Relaxed structures: SrAgTeCl

In SrAgTeCl, every Cl atom was replaced by Br or I. Each began in the structure of SrAgTeCl, and the atoms and the lattice relaxed within its symmetry.

SrAgTeCl (P4/nmm), relaxed in HSE06 (VASP):
{"group": "P4/nmm", "origin": 2, "cell": {"a": 4.654, "c": 10.017}, "sites": [["Ag", "2a", 0.25, 0.75, 0], ["Cl", "2b", 0.25, 0.75, 0.5], ["Sr", "2c", 0.25, 0.25, 0.6802], ["Te", "2c", 0.25, 0.25, 0.1761]]}

SrAgTeCl (P4/nmm), relaxed in PBEsol (VASP):
{"group": "P4/nmm", "origin": 2, "cell": {"a": 4.593, "c": 9.678}, "sites": [["Ag", "2a", 0.25, 0.75, 0], ["Cl", "2b", 0.25, 0.75, 0.5], ["Sr", "2c", 0.25, 0.25, 0.6856], ["Te", "2c", 0.25, 0.25, 0.178]]}

SrAgTeCl (P4/nmm), relaxed in PBEsol+D3(BJ) (GPAW):
{"group": "P4/nmm", "origin": 2, "cell": {"a": 4.527, "c": 9.395}, "sites": [["Ag", "2a", 0.25, 0.75, 0], ["Cl", "2b", 0.25, 0.75, 0.5], ["Sr", "2c", 0.25, 0.25, 0.6897], ["Te", "2c", 0.25, 0.25, 0.1823]]}

SrAgTeCl (P4/nmm), relaxed in TPSS (VASP):
{"group": "P4/nmm", "origin": 2, "cell": {"a": 4.65, "c": 9.906}, "sites": [["Ag", "2a", 0.25, 0.75, 0], ["Cl", "2b", 0.25, 0.75, 0.5], ["Sr", "2c", 0.25, 0.25, 0.6832], ["Te", "2c", 0.25, 0.25, 0.1784]]}

SrAgTeBr (P4/nmm), relaxed in PBEsol (VASP):
{"group": "P4/nmm", "origin": 2, "cell": {"a": 4.751, "c": 9.571}, "sites": [["Ag", "2a", 0.25, 0.75, 0], ["Br", "2b", 0.25, 0.75, 0.5], ["Sr", "2c", 0.25, 0.25, 0.7017], ["Te", "2c", 0.25, 0.25, 0.1708]]}

SrAgTeBr (P4/nmm), relaxed in r2SCAN (VASP):
{"group": "P4/nmm", "origin": 2, "cell": {"a": 4.814, "c": 9.903}, "sites": [["Ag", "2a", 0.25, 0.75, 0], ["Br", "2b", 0.25, 0.75, 0.5], ["Sr", "2c", 0.25, 0.25, 0.6963], ["Te", "2c", 0.25, 0.25, 0.1685]]}

SrAgTeBr (P4/nmm), relaxed in TPSS (VASP):
{"group": "P4/nmm", "origin": 2, "cell": {"a": 4.821, "c": 9.771}, "sites": [["Ag", "2a", 0.25, 0.75, 0], ["Br", "2b", 0.25, 0.75, 0.5], ["Sr", "2c", 0.25, 0.25, 0.6996], ["Te", "2c", 0.25, 0.25, 0.1709]]}

SrAgTeBr (P4/nmm), relaxed in PBEsol+D3(BJ) (SIESTA):
{"group": "P4/nmm", "origin": 2, "cell": {"a": 4.696, "c": 9.28}, "sites": [["Ag", "2a", 0.25, 0.75, 0], ["Br", "2b", 0.25, 0.75, 0.5], ["Sr", "2c", 0.25, 0.25, 0.7075], ["Te", "2c", 0.25, 0.25, 0.179]]}

SrAgTeI (P4/nmm), unstable to distortion according to a learned potential, relaxed in PBEsol (VASP):
{"group": "P4/nmm", "origin": 2, "cell": {"a": 5.289, "c": 8.694}, "sites": [["Ag", "2a", 0.25, 0.75, 0], ["I", "2b", 0.25, 0.75, 0.5], ["Sr", "2c", 0.25, 0.25, 0.729], ["Te", "2c", 0.25, 0.25, 0.131]]}

SrAgTeI (P4/nmm), unstable to distortion according to a learned potential, relaxed in r2SCAN (VASP):
{"group": "P4/nmm", "origin": 2, "cell": {"a": 5.449, "c": 8.762}, "sites": [["Ag", "2a", 0.25, 0.75, 0], ["I", "2b", 0.25, 0.75, 0.5], ["Sr", "2c", 0.25, 0.25, 0.7251], ["Te", "2c", 0.25, 0.25, 0.1203]]}

SrAgTeI (P4/nmm), unstable to distortion according to a learned potential, relaxed in PBEsol+D3(BJ) (GPAW):
{"group": "P4/nmm", "origin": 2, "cell": {"a": 5.101, "c": 8.636}, "sites": [["Ag", "2a", 0.25, 0.75, 0], ["I", "2b", 0.25, 0.75, 0.5], ["Sr", "2c", 0.25, 0.25, 0.7332], ["Te", "2c", 0.25, 0.25, 0.1502]]}

SrAgTeI (P4/nmm), unstable to distortion according to a learned potential, relaxed in TPSS (VASP):
{"group": "P4/nmm", "origin": 2, "cell": {"a": 5.407, "c": 8.787}, "sites": [["Ag", "2a", 0.25, 0.75, 0], ["I", "2b", 0.25, 0.75, 0.5], ["Sr", "2c", 0.25, 0.25, 0.7275], ["Te", "2c", 0.25, 0.25, 0.1273]]}

SrAgTeBr (P4/nmm), held on the lattice of SrAgTeCl, relaxed in HSE06 (VASP):
{"group": "P4/nmm", "origin": 2, "cell": {"a": 4.654, "c": 10.016}, "sites": [["Ag", "2a", 0.25, 0.75, 0], ["Br", "2b", 0.25, 0.75, 0.5], ["Sr", "2c", 0.25, 0.25, 0.696], ["Te", "2c", 0.25, 0.25, 0.1733]]}

SrAgTeBr (P4/nmm), held on the lattice of SrAgTeCl, relaxed in PBEsol (VASP):
{"group": "P4/nmm", "origin": 2, "cell": {"a": 4.593, "c": 9.678}, "sites": [["Ag", "2a", 0.25, 0.75, 0], ["Br", "2b", 0.25, 0.75, 0.5], ["Sr", "2c", 0.25, 0.25, 0.702], ["Te", "2c", 0.25, 0.25, 0.1759]]}

SrAgTeBr (P4/nmm), held on the lattice of SrAgTeCl, relaxed in r2SCAN (VASP):
{"group": "P4/nmm", "origin": 2, "cell": {"a": 4.647, "c": 9.998}, "sites": [["Ag", "2a", 0.25, 0.75, 0], ["Br", "2b", 0.25, 0.75, 0.5], ["Sr", "2c", 0.25, 0.25, 0.6971], ["Te", "2c", 0.25, 0.25, 0.1736]]}

SrAgTeBr (P4/nmm), held on the lattice of SrAgTeCl, relaxed in TPSS (VASP):
{"group": "P4/nmm", "origin": 2, "cell": {"a": 4.65, "c": 9.906}, "sites": [["Ag", "2a", 0.25, 0.75, 0], ["Br", "2b", 0.25, 0.75, 0.5], ["Sr", "2c", 0.25, 0.25, 0.6999], ["Te", "2c", 0.25, 0.25, 0.176]]}

SrAgTeBr (P4/nmm), held on the lattice of SrAgTeCl, relaxed in PBEsol+D3(BJ) (SIESTA):
{"group": "P4/nmm", "origin": 2, "cell": {"a": 4.545, "c": 9.404}, "sites": [["Ag", "2a", 0.25, 0.75, 0], ["Br", "2b", 0.25, 0.75, 0.5], ["Sr", "2c", 0.25, 0.25, 0.7072], ["Te", "2c", 0.25, 0.25, 0.1835]]}
